Relaxed structures from a DFT study of Sc in place of Hf paired with a vacancy of O at the 180° domain wall on (010) in polar orthorhombic (Pca21) Hf0.5Zr0.5O2

They can include metastable forms and reference structures, such as a clean host or a free molecule. Learned potentials proposed many of the starting structures, and made any amorphous part.

The defect with the wall at one place (Hf27O111ScZr28, charge +1), relaxed in r2SCAN+rVV10:
167
Lattice="5.0629 5.2509 0 -5.0629 5.2509 0 0.001 0.0001 35.2089" pbc="T T T"
O -1.249 1.357 0.223
O -3.797 6.495 0.228
O 1.266 6.495 0.229
O -1.249 6.609 0.224
Hf 0.039 2.794 1.165
Zr -2.494 5.064 1.174
Zr 2.569 5.064 1.175
Hf 0.039 8.045 1.166
O 1.916 3.261 2.108
O -0.604 4.552 2.136
O 1.916 8.512 2.108
O -0.604 9.803 2.136
O -0.602 1.927 2.886
O -3.143 5.892 2.912
O 1.919 5.892 2.912
O -0.601 7.178 2.886
Hf 0.048 0.17 3.864
Hf 0.048 5.421 3.864
Zr -2.483 7.7 3.859
Zr 2.58 7.7 3.86
O -1.213 3.864 4.817
O -3.759 4.006 4.814
O 1.304 4.006 4.814
O -1.213 9.115 4.817
O 1.304 1.382 5.24
O -1.212 6.489 5.237
O 3.851 6.489 5.237
O 1.304 6.633 5.24
Hf 0.045 2.8 6.186
Zr -2.487 5.08 6.194
Zr 2.576 5.08 6.194
Hf 0.045 8.051 6.185
O -3.154 3.278 7.143
O 1.91 3.278 7.143
O -0.607 4.561 7.167
O -0.607 9.812 7.167
O -0.618 1.942 7.917
O -3.157 5.899 7.947
O 1.906 5.899 7.946
O -0.618 7.193 7.918
Hf 0.023 0.188 8.884
Hf 0.023 5.439 8.884
Zr -2.509 7.707 8.88
Zr 2.553 7.707 8.879
O 1.248 3.893 9.826
O -1.269 4.007 9.827
O 3.794 4.007 9.827
O 1.248 9.144 9.827
O 1.273 1.387 10.273
O -1.241 6.515 10.279
O 3.822 6.516 10.278
O 1.274 6.637 10.274
Hf -0.022 2.819 11.187
Zr -2.553 5.088 11.195
Zr 2.511 5.088 11.195
Hf -0.022 8.069 11.19
O -1.897 3.289 12.159
O 3.164 3.289 12.16
O 0.622 4.57 12.189
O 0.62 9.822 12.188
O 0.6 1.95 12.932
O 0.596 7.204 12.934
O -1.925 5.912 12.961
O 3.14 5.916 12.958
Hf -0.059 0.198 13.885
Hf -0.061 5.441 13.887
Zr -2.595 7.723 13.877
Zr 2.473 7.726 13.88
O 1.203 3.876 14.871
O -1.31 4.033 14.874
O 3.749 4.035 14.869
O 1.205 9.142 14.87
O 1.186 1.256 15.294
O -1.326 1.418 15.279
O 1.188 6.509 15.28
O -1.329 6.669 15.286
Hf -0.059 2.817 16.227
Zr -2.59 5.112 16.224
Zr 2.468 5.109 16.212
Hf -0.066 8.083 16.196
O -1.901 3.32 17.213
O 3.171 3.326 17.233
O 0.604 4.57 17.225
O 0.616 9.813 17.251
O 3.149 5.932 17.948
O 0.595 7.2 17.93
O 0.603 1.952 17.992
O -1.942 5.946 17.982
Hf -0.083 0.201 18.926
Hf -0.074 5.482 18.896
Zr 2.41 7.73 18.874
Zr -2.596 7.753 18.924
O 1.178 3.933 19.868
O -1.336 4.063 19.883
O 1.185 9.148 19.914
O 3.73 4.077 19.961
O -1.38 1.449 20.246
O 1.167 6.486 20.317
O -1.34 6.706 20.303
O 1.137 1.323 20.45
Hf -0.165 2.906 21.078
Zr -2.618 5.12 21.317
Zr 2.485 5.119 21.308
Hf -0.045 8.075 21.297
O -1.825 3.356 22.274
O -4.353 4.562 22.327
O -1.815 8.597 22.336
O 0.725 4.287 22.377
O 3.377 6.03 22.899
O 0.708 7.061 22.92
O -1.855 5.993 22.981
Hf -0.033 5.365 23.988
Zr 2.511 7.669 23.987
Sc 4.955 5.232 24.058
Zr -2.424 7.742 24.088
O 1.219 3.789 24.942
O -1.308 4.006 24.933
O 3.759 3.962 25.031
O 1.23 8.986 25.009
O -3.838 6.476 25.077
O 1.227 6.392 25.309
O -1.259 6.604 25.38
O 3.751 6.608 25.366
Hf -0.051 2.749 26.311
Zr -2.603 5.057 26.323
Zr 2.489 5.064 26.39
Hf 0 7.99 26.382
O -1.862 3.284 27.29
O 0.657 4.496 27.321
O -1.842 8.517 27.323
O 0.654 9.773 27.312
O 0.712 1.842 27.941
O -1.839 5.89 28.019
O 0.714 7.106 28.018
O 3.227 5.906 28.055
Hf -0.014 0.137 29.047
Hf -0.019 5.379 29.039
Zr -2.546 7.673 29.03
Zr 2.528 7.691 29.044
O 1.228 3.819 29.975
O -1.286 3.997 29.985
O 3.779 3.997 29.984
O 1.23 9.078 29.976
O -1.265 1.369 30.392
O -3.824 6.459 30.375
O 1.245 6.458 30.39
O -1.272 6.612 30.383
Hf -0.02 2.778 31.375
Zr -2.557 5.058 31.383
Zr 2.509 5.056 31.378
Hf -0.024 8.024 31.368
O -1.887 3.253 32.305
O 0.633 4.54 32.33
O -1.889 8.499 32.304
O 0.631 9.79 32.327
O 0.657 1.907 33.071
O -1.87 5.881 33.102
O 3.192 5.882 33.1
O 0.651 7.162 33.075
Hf 0.002 0.161 34.068
Hf 0.003 5.414 34.069
Zr -2.527 7.686 34.066
Zr 2.534 7.685 34.065
O -1.222 3.866 34.987
O -3.768 3.986 34.987
O 1.295 3.986 34.988
O -1.221 9.117 34.987

The defect with the wall at one place (Hf27O111ScZr28, charge +1), relaxed in r2SCAN+rVV10:
167
Lattice="5.0629 5.2509 0 -5.0629 5.2509 0 0.001 0.0001 35.2089" pbc="T T T"
O -1.213 1.387 0.223
O -3.761 6.516 0.227
O 1.302 6.516 0.228
O -1.213 6.638 0.223
Hf 0.083 2.82 1.136
Zr -2.45 5.089 1.144
Zr 2.614 5.089 1.144
Hf 0.083 8.07 1.139
O -3.103 3.29 2.109
O 1.958 3.291 2.108
O -0.56 4.571 2.139
O -0.559 9.824 2.137
O -0.539 1.952 2.881
O -3.079 5.917 2.907
O 1.987 5.913 2.91
O -0.535 7.205 2.883
Hf 0.121 0.199 3.835
Hf 0.122 5.442 3.837
Zr -2.412 7.727 3.829
Zr 2.656 7.724 3.827
O -1.141 3.877 4.821
O -3.687 4.036 4.819
O 1.372 4.034 4.823
O -1.143 9.143 4.819
O -1.125 1.257 5.243
O -1.127 6.51 5.229
O -3.676 6.67 5.229
O 1.39 6.67 5.236
Hf 0.127 8.084 6.146
Hf 0.12 2.817 6.176
Zr -2.406 5.11 6.162
Zr 2.651 5.113 6.174
O -3.109 3.327 7.183
O 1.962 3.321 7.163
O -0.543 4.571 7.174
O -0.555 9.814 7.201
O -0.542 1.953 7.941
O -3.088 5.933 7.898
O 2.004 5.947 7.932
O -0.533 7.201 7.879
Hf 0.136 5.483 8.845
Zr -2.349 7.73 8.824
Hf 0.144 0.201 8.875
Zr -2.406 2.503 8.874
O -1.117 3.934 9.817
O 1.397 4.064 9.832
O -3.668 4.078 9.911
O -1.124 9.149 9.864
O -3.621 6.7 10.195
O -1.105 6.487 10.266
O 1.402 6.707 10.253
O -1.076 1.324 10.4
Hf 0.227 2.907 11.027
Hf 0.106 8.076 11.246
Zr -2.423 5.12 11.258
Zr 2.68 5.12 11.266
O 1.886 3.356 12.223
O -3.187 3.346 12.286
O -0.664 4.287 12.327
O -0.648 9.815 12.276
O -3.314 6.031 12.849
O 1.917 5.994 12.93
O -0.646 7.062 12.869
Hf 0.095 5.366 13.937
Zr -2.449 7.67 13.936
Sc -4.893 5.233 14.008
Zr 2.487 7.743 14.037
O -1.156 3.789 14.891
O 1.371 4.007 14.883
O -1.162 1.226 15.026
O -3.696 3.963 14.981
O -1.166 8.986 14.958
O -1.164 6.393 15.258
O -3.688 6.609 15.316
O 1.322 6.605 15.329
Hf 0.114 2.75 16.261
Zr -2.426 5.066 16.34
Zr 2.666 5.058 16.272
Hf 0.063 7.992 16.332
O 1.924 3.285 17.239
O -0.595 4.497 17.27
O 1.904 8.518 17.273
O -0.591 9.775 17.261
O -0.649 1.843 17.89
O -3.164 5.907 18.005
O 1.902 5.891 17.968
O -0.652 7.107 17.968
Hf 0.077 0.138 18.996
Hf 0.082 5.38 18.989
Zr -2.466 7.692 18.994
Zr 2.608 7.674 18.979
O -1.165 3.82 19.925
O -3.716 3.998 19.934
O 1.349 3.997 19.935
O -1.167 9.079 19.926
O -1.183 6.459 20.34
O 3.886 6.459 20.324
O -3.735 6.62 20.341
O 1.335 6.613 20.332
Hf 0.083 2.779 21.325
Zr -2.446 5.057 21.328
Zr 2.62 5.059 21.333
Hf 0.087 8.024 21.318
O -3.112 3.248 22.254
O 1.949 3.254 22.255
O -0.571 4.54 22.28
O -0.569 9.79 22.277
O -0.595 1.907 23.021
O -3.13 5.883 23.049
O -0.589 7.163 23.025
O 1.932 5.882 23.051
Hf 0.06 0.162 24.018
Hf 0.059 5.414 24.019
Zr -2.471 7.685 24.015
Zr 2.59 7.686 24.016
O 1.284 3.866 24.936
O -1.233 3.986 24.937
O 3.83 3.986 24.937
O 1.284 9.118 24.937
O 1.31 1.358 25.381
O -1.204 6.496 25.388
O 3.859 6.496 25.387
O 1.31 6.609 25.383
Hf 0.022 2.795 26.324
Zr -2.508 5.064 26.334
Zr 2.555 5.064 26.333
Hf 0.022 8.046 26.325
O -1.854 3.261 27.267
O 0.666 4.553 27.294
O -1.854 8.512 27.267
O 0.666 9.804 27.295
O 0.664 1.927 28.044
O 0.663 7.178 28.045
O -1.858 5.893 28.071
O 3.205 5.893 28.07
Hf 0.013 0.171 29.023
Hf 0.013 5.421 29.023
Zr -2.518 7.7 29.018
Zr 2.545 7.7 29.018
O 1.275 3.864 29.975
O -1.242 4.007 29.973
O 3.82 4.007 29.973
O 1.275 9.115 29.975
O -1.242 1.383 30.398
O -3.79 6.49 30.395
O 1.273 6.49 30.396
O -1.242 6.634 30.398
Hf 0.017 2.801 31.344
Hf 0.017 8.052 31.344
Zr -2.514 5.081 31.353
Zr 2.549 5.081 31.353
O -1.847 3.279 32.302
O -4.393 4.561 32.326
O 0.67 4.561 32.326
O -1.847 8.53 32.302
O 0.681 1.942 33.076
O -1.843 5.9 33.105
O 3.219 5.9 33.105
O 0.681 7.194 33.076
Hf 0.039 0.189 34.042
Hf 0.039 5.441 34.042
Zr -2.491 7.708 34.038
Zr 2.571 7.708 34.038
O -1.186 3.894 34.985
O -3.732 4.008 34.985
O 1.331 4.008 34.985
O -1.186 9.145 34.985

The defect with the wall at one place (Hf27O111ScZr28, charge +1), relaxed in r2SCAN+rVV10:
167
Lattice="5.0629 5.2509 0 -5.0629 5.2509 0 0.001 0.0001 35.2089" pbc="T T T"
O -1.269 1.372 0.224
O -3.817 6.506 0.229
O 1.246 6.506 0.229
O -1.269 6.623 0.224
Hf 0.021 2.807 1.153
Zr -2.512 5.077 1.161
Zr 2.551 5.077 1.161
Hf 0.021 8.058 1.153
O 1.896 3.276 2.109
O -0.624 4.563 2.137
O 1.896 8.527 2.109
O -0.624 9.814 2.137
O -0.615 1.942 2.887
O -3.157 5.903 2.913
O 1.906 5.904 2.913
O -0.615 7.194 2.887
Zr -2.497 7.712 3.846
Zr 2.565 7.712 3.846
Hf 0.034 0.183 3.852
Hf 0.034 5.435 3.851
O -1.232 3.879 4.818
O -3.777 4.018 4.815
O 1.286 4.019 4.814
O -1.231 9.129 4.819
O 1.293 1.396 5.241
O -1.223 6.501 5.238
O 3.84 6.501 5.238
O 1.293 6.647 5.241
Hf 0.03 2.813 6.171
Zr -2.502 5.094 6.18
Zr 2.561 5.095 6.182
Hf 0.029 8.063 6.175
O -3.17 3.294 7.144
O 1.893 3.293 7.142
O -0.625 4.572 7.169
O -0.624 9.822 7.169
O -0.627 1.958 7.915
O -3.17 5.912 7.949
O 1.897 5.91 7.949
O -0.63 7.207 7.92
Hf 0.012 0.205 8.87
Hf 0.013 5.45 8.874
Zr -2.525 7.716 8.865
Zr 2.546 7.723 8.868
O 1.236 3.9 9.824
O -1.275 4.016 9.832
O 3.782 4.017 9.826
O 1.238 9.166 9.825
O 1.264 1.4 10.286
O -1.251 6.528 10.281
O 3.814 6.527 10.274
O 1.264 6.658 10.272
Hf -0.032 2.828 11.192
Zr -2.563 5.104 11.188
Zr 2.496 5.102 11.176
Hf -0.039 8.094 11.16
O -1.911 3.3 12.156
O 3.159 3.308 12.175
O 0.596 4.591 12.169
O 0.606 9.834 12.195
O 3.131 5.917 12.935
O 0.578 7.22 12.917
O 0.587 1.969 12.976
O -1.958 5.933 12.967
Zr 2.418 7.725 13.841
Hf -0.077 0.204 13.891
Hf -0.068 5.488 13.861
Zr -2.589 7.749 13.889
O 1.187 3.942 14.824
O -1.328 4.057 14.838
O 3.738 4.07 14.918
O 1.193 9.156 14.872
O -1.369 1.443 15.216
O 1.177 6.492 15.285
O -1.33 6.701 15.272
O 1.15 1.33 15.418
Hf -0.156 2.909 16.037
Zr -2.611 5.12 16.277
Zr 2.494 5.117 16.269
Hf -0.036 8.077 16.258
O -1.82 3.354 17.233
O 0.729 4.29 17.336
O -4.35 4.567 17.285
O -1.809 8.596 17.297
O -1.854 5.991 17.944
O 3.37 6.026 17.866
O 0.705 7.066 17.886
Hf -0.031 5.365 18.95
Zr 2.512 7.67 18.948
Sc 4.955 5.231 19.019
Zr -2.423 7.741 19.048
O 1.218 3.788 19.901
O -1.308 4.006 19.894
O 3.758 3.962 19.992
O -3.838 6.476 20.036
O 1.229 8.986 19.97
O 1.227 6.392 20.271
O -1.259 6.605 20.341
O 3.751 6.609 20.327
Hf -0.051 2.748 21.272
Zr -2.603 5.058 21.284
Hf -0.001 7.99 21.344
Zr 2.488 5.064 21.352
O -1.86 3.285 22.253
O 0.659 4.494 22.283
O -1.84 8.518 22.287
O 0.656 9.772 22.274
O 0.711 1.84 22.9
O -1.84 5.89 22.979
O 3.226 5.907 23.015
O 0.713 7.104 22.979
Hf -0.019 0.136 24.007
Hf -0.024 5.377 24
Zr -2.55 7.674 23.99
Zr 2.524 7.692 24.005
O 1.221 3.814 24.942
O 1.224 9.072 24.943
O -1.293 4.001 24.953
O 3.773 4.002 24.952
O -1.269 1.375 25.349
O -3.828 6.451 25.332
O 1.241 6.451 25.348
O -1.276 6.619 25.34
Hf -0.023 2.773 26.34
Zr -2.56 5.061 26.348
Zr 2.506 5.059 26.343
Hf -0.026 8.018 26.333
O -1.865 3.268 27.29
O 0.657 4.52 27.317
O -1.866 8.514 27.289
O 0.655 9.77 27.314
O 0.671 1.885 28.014
O -1.854 5.901 28.043
O 3.208 5.901 28.041
O 0.664 7.141 28.018
Hf -0.02 0.15 29.032
Hf -0.019 5.402 29.033
Zr -2.551 7.693 29.028
Zr 2.509 7.692 29.027
O 1.229 3.841 29.98
O -1.288 4.003 29.978
O 3.775 4.003 29.978
O 1.229 9.093 29.981
O -1.281 1.373 30.39
O -3.829 6.472 30.389
O 1.235 6.472 30.391
O -1.281 6.624 30.392
Hf -0.03 2.788 31.358
Zr -2.561 5.068 31.367
Zr 2.502 5.068 31.368
Hf -0.03 8.039 31.358
O -1.896 3.263 32.304
O 0.621 4.55 32.328
O -1.896 8.514 32.304
O 0.621 9.801 32.329
O 0.635 1.925 33.075
O -1.89 5.891 33.104
O 3.173 5.891 33.104
O 0.635 7.176 33.075
Hf -0.015 0.175 34.056
Hf -0.015 5.426 34.056
Zr -2.546 7.697 34.052
Zr 2.518 7.697 34.052
O -1.242 3.881 34.987
O -3.788 3.996 34.988
O 1.275 3.996 34.988
O -1.242 9.132 34.987

The defect with the wall at one place (Hf27O111ScZr28, charge +1), relaxed in r2SCAN+rVV10:
167
Lattice="5.0629 5.2509 0 -5.0629 5.2509 0 0.001 0.0001 35.2089" pbc="T T T"
O -1.271 1.376 0.224
O -3.82 6.511 0.23
O 1.243 6.511 0.23
O -1.271 6.627 0.224
Hf 0.017 2.811 1.153
Zr -2.515 5.082 1.162
Zr 2.548 5.082 1.162
Hf 0.017 8.062 1.153
O 1.889 3.283 2.111
O -0.63 4.567 2.139
O 1.889 8.534 2.111
O -0.63 9.818 2.139
O -0.622 1.947 2.885
O -3.163 5.91 2.912
O 1.9 5.91 2.912
O -0.622 7.198 2.885
Zr -2.501 7.719 3.846
Zr 2.562 7.719 3.846
Hf 0.03 0.189 3.851
Hf 0.03 5.441 3.851
O -1.237 3.881 4.824
O -3.782 4.03 4.822
O 1.28 4.03 4.822
O -1.236 9.132 4.824
O 1.287 1.411 5.237
O -1.228 6.502 5.235
O 3.835 6.503 5.236
O 1.287 6.662 5.237
Hf 0.02 2.817 6.176
Zr -2.512 5.106 6.184
Zr 2.551 5.106 6.186
Hf 0.02 8.068 6.177
O 1.857 3.318 7.167
O -0.663 4.561 7.194
O 1.856 8.57 7.168
O -0.66 9.814 7.194
O -0.654 1.951 7.904
O -3.198 5.94 7.928
O 1.867 5.938 7.928
O -0.659 7.198 7.9
Hf 0.018 0.205 8.874
Hf 0.015 5.453 8.874
Zr -2.516 7.733 8.868
Zr 2.552 7.74 8.869
O -1.253 3.897 9.866
O 1.266 4.042 9.854
O -3.794 4.053 9.858
O -1.248 9.147 9.857
O 1.284 1.421 10.282
O -1.233 6.52 10.271
O 3.831 6.518 10.276
O 1.281 6.678 10.264
Hf 0.018 2.833 11.213
Zr -2.515 5.123 11.219
Zr 2.544 5.11 11.195
Hf 0.015 8.087 11.189
O -3.194 3.329 12.178
O 1.89 3.311 12.184
O -0.643 4.595 12.201
O 4.414 4.593 12.222
O 1.854 5.948 12.945
O -0.647 7.248 12.948
O -0.63 1.982 12.97
O -3.18 5.934 13.03
Hf 0.005 0.196 13.909
Hf -0.006 5.504 13.885
Zr -2.525 7.744 13.918
Zr 2.491 7.705 13.876
O -1.303 4.038 14.827
O 1.213 3.952 14.815
O 3.774 4.022 14.907
O 1.228 9.155 14.869
O -1.258 6.538 15.308
O 3.782 6.525 15.267
O 1.258 6.63 15.317
O 1.245 1.455 15.432
Hf -0.134 2.91 16.032
Zr -2.582 5.106 16.278
Zr 2.527 5.087 16.268
Hf -0.01 8.078 16.262
O -1.84 3.304 17.208
O 0.696 4.308 17.312
O -4.383 4.601 17.254
O -1.835 8.555 17.268
O 3.296 5.97 17.922
O 0.66 7.095 17.93
O -1.869 5.949 17.976
Sc 4.96 5.227 19.026
Hf -0.021 5.362 18.958
Zr -2.407 7.72 19.049
Zr 2.512 7.656 18.96
O 1.234 3.785 19.887
O -1.295 3.988 19.891
O 3.773 3.943 19.987
O -3.83 6.477 20.043
O 1.239 8.991 19.967
O -1.296 1.346 20.336
O 1.238 6.393 20.288
O -1.249 6.588 20.354
Hf -0.036 2.743 21.269
Zr -2.59 5.048 21.286
Zr 2.503 5.054 21.349
Hf 0.011 7.984 21.345
O -1.853 3.277 22.25
O 0.667 4.49 22.277
O -1.834 8.509 22.285
O 0.662 9.767 22.274
O 0.716 1.837 22.903
O -1.836 5.881 22.984
O 3.228 5.899 23.017
O 0.715 7.103 22.985
Hf -0.011 0.131 24.007
Hf -0.016 5.372 23.999
Zr -2.543 7.668 23.992
Zr 2.53 7.687 24.005
O 1.229 3.81 24.941
O 1.231 9.069 24.944
O -1.286 3.996 24.953
O 3.78 3.997 24.951
O -1.262 1.371 25.349
O -3.821 6.448 25.333
O 1.248 6.447 25.349
O -1.269 6.613 25.342
Hf -0.017 2.77 26.339
Zr -2.553 5.058 26.348
Zr 2.513 5.056 26.344
Hf -0.02 8.016 26.333
O -1.859 3.265 27.29
O 0.662 4.518 27.316
O -1.861 8.511 27.289
O 0.66 9.768 27.314
O 0.675 1.884 28.015
O -1.85 5.899 28.043
O 3.212 5.9 28.041
O 0.668 7.139 28.019
Hf -0.017 0.149 29.031
Hf -0.016 5.401 29.032
Zr -2.549 7.692 29.029
Zr 2.512 7.691 29.028
O 1.232 3.841 29.981
O -1.286 4.003 29.978
O 3.777 4.003 29.978
O 1.232 9.092 29.981
O -1.278 1.373 30.39
O -3.827 6.472 30.39
O 1.237 6.472 30.391
O -1.278 6.624 30.392
Hf -0.029 2.789 31.357
Zr -2.559 5.069 31.368
Zr 2.504 5.068 31.368
Hf -0.029 8.04 31.358
O -1.895 3.264 32.304
O 0.621 4.552 32.329
O -1.895 8.515 32.304
O 0.621 9.803 32.329
O 0.634 1.927 33.075
O -1.891 5.893 33.104
O 3.173 5.893 33.104
O 0.634 7.178 33.075
Hf -0.016 0.178 34.055
Hf -0.016 5.429 34.055
Zr -2.547 7.7 34.052
Zr 2.516 7.7 34.052
O -1.244 3.885 34.988
O -3.79 4 34.989
O 1.273 4 34.989
O -1.244 9.136 34.988

The defect with the wall at one place (Hf27O111ScZr28, charge +1), relaxed in r2SCAN+rVV10:
167
Lattice="5.0629 5.2509 0 -5.0629 5.2509 0 0.001 0.0001 35.2089" pbc="T T T"
O -1.21 1.371 0.221
O -3.759 6.504 0.226
O 1.304 6.504 0.225
O -1.21 6.622 0.221
Hf 0.082 2.805 1.149
Hf 0.082 8.056 1.149
Zr -2.451 5.075 1.157
Zr 2.612 5.075 1.157
O -3.104 3.275 2.106
O 1.959 3.275 2.106
O -0.561 4.561 2.134
O -0.561 9.811 2.134
O -0.546 1.939 2.88
O -3.088 5.904 2.906
O 1.975 5.904 2.906
O -0.546 7.19 2.88
Hf 0.11 0.18 3.846
Hf 0.11 5.432 3.846
Zr -2.421 7.713 3.841
Zr 2.642 7.713 3.841
O -1.152 3.872 4.819
O -3.698 4.023 4.817
O 1.365 4.023 4.816
O -1.152 9.123 4.819
O -1.143 1.243 5.229
O -1.144 6.494 5.229
O -3.691 6.654 5.231
O 1.372 6.653 5.232
Hf 0.109 2.809 6.17
Zr -2.424 5.098 6.179
Zr 2.64 5.097 6.179
Hf 0.108 8.059 6.173
O -3.115 3.309 7.164
O 1.946 3.31 7.163
O -0.571 4.552 7.191
O -0.569 9.804 7.189
O -0.56 1.935 7.893
O -3.099 5.932 7.92
O 1.966 5.929 7.923
O -0.557 7.188 7.895
Hf 0.122 0.196 8.867
Hf 0.123 5.439 8.869
Zr -2.409 7.732 8.862
Zr 2.658 7.729 8.859
O -1.138 3.873 9.859
O -3.684 4.043 9.857
O 1.375 4.042 9.861
O -1.14 9.138 9.857
O -1.121 1.254 10.273
O -1.122 6.508 10.26
O -3.672 6.675 10.259
O 1.395 6.675 10.264
Hf 0.124 2.819 11.212
Zr -2.403 5.112 11.199
Zr 2.654 5.115 11.209
Hf 0.131 8.085 11.182
O -3.106 3.328 12.216
O 1.967 3.321 12.196
O -0.539 4.576 12.208
O -0.553 9.818 12.233
O -3.089 5.935 12.936
O -0.538 7.207 12.918
O -0.543 1.957 12.974
O 1.997 5.95 12.965
Hf 0.135 0.204 13.91
Hf 0.129 5.489 13.881
Zr -2.358 7.731 13.862
Zr 2.65 7.752 13.91
O -1.128 3.945 14.843
O -3.679 4.07 14.934
O 1.389 4.063 14.853
O -1.133 9.156 14.894
O -3.631 6.689 15.239
O -1.112 6.497 15.314
O 1.393 6.7 15.294
O -1.089 1.335 15.424
Hf 0.221 2.915 16.052
Zr -2.43 5.114 16.283
Zr 2.674 5.122 16.302
Hf 0.099 8.084 16.277
O 1.922 3.333 17.218
O -3.158 3.328 17.287
O -0.634 4.312 17.336
O -0.615 9.852 17.281
O -3.28 6.005 17.919
O -0.629 7.105 17.942
O 1.91 5.959 17.989
Hf 0.033 5.392 18.986
Zr -2.5 7.666 18.974
Sc -4.939 5.241 19.055
Zr 2.44 7.73 19.06
O 1.227 3.828 19.863
O -1.298 3.998 19.893
O -1.183 1.328 20.042
O 3.781 3.944 19.953
O 1.23 9.053 20
O -1.223 6.477 20.329
O -3.746 6.572 20.367
O 1.271 6.56 20.375
Hf -0.001 2.749 21.281
Zr 2.534 5.036 21.275
Zr -2.532 5.063 21.336
Hf -0.052 8.006 21.361
O -1.861 3.223 22.217
O 0.671 4.515 22.24
O -1.891 8.493 22.263
O 0.652 9.765 22.291
O 3.246 5.904 22.937
O 0.664 1.895 22.995
O -1.842 5.877 23.029
O 0.657 7.133 23.023
Hf -0.002 0.146 24.005
Hf 0.006 5.375 24.003
Zr -2.542 7.675 24.02
Zr 2.528 7.683 23.991
O 1.245 3.823 24.948
O -1.27 3.985 24.937
O 3.789 3.996 24.938
O 1.252 9.075 24.948
O -1.262 1.364 25.332
O 1.269 6.444 25.346
O -3.804 6.452 25.357
O -1.249 6.606 25.359
Hf -0.005 2.765 26.336
Zr -2.529 5.053 26.345
Zr 2.532 5.056 26.348
Hf 0.004 8.017 26.331
O -1.84 3.26 27.285
O 0.678 4.514 27.312
O -1.839 8.51 27.283
O 0.68 9.767 27.313
O 0.693 1.889 28.018
O -1.83 5.892 28.048
O 3.241 5.897 28.041
O 0.697 7.136 28.013
Hf 0.017 0.148 29.031
Hf 0.014 5.399 29.031
Zr -2.517 7.688 29.026
Zr 2.545 7.688 29.029
O 1.269 3.84 29.978
O -1.249 3.998 29.975
O 3.814 3.999 29.974
O 1.269 9.09 29.978
O -1.242 1.37 30.39
O -3.789 6.469 30.389
O 1.274 6.469 30.387
O -1.241 6.621 30.39
Hf 0.013 2.784 31.356
Zr -2.518 5.066 31.366
Zr 2.545 5.065 31.366
Hf 0.012 8.035 31.356
O -1.85 3.262 32.301
O 0.667 4.547 32.325
O -1.85 8.513 32.301
O 0.667 9.798 32.326
O 0.686 1.923 33.072
O -1.839 5.888 33.101
O 3.224 5.888 33.101
O 0.686 7.174 33.072
Hf 0.04 0.174 34.053
Hf 0.04 5.424 34.053
Zr -2.491 7.694 34.05
Zr 2.573 7.694 34.05
O -1.183 3.878 34.984
O -3.729 3.995 34.984
O 1.334 3.995 34.984
O -1.184 9.129 34.984
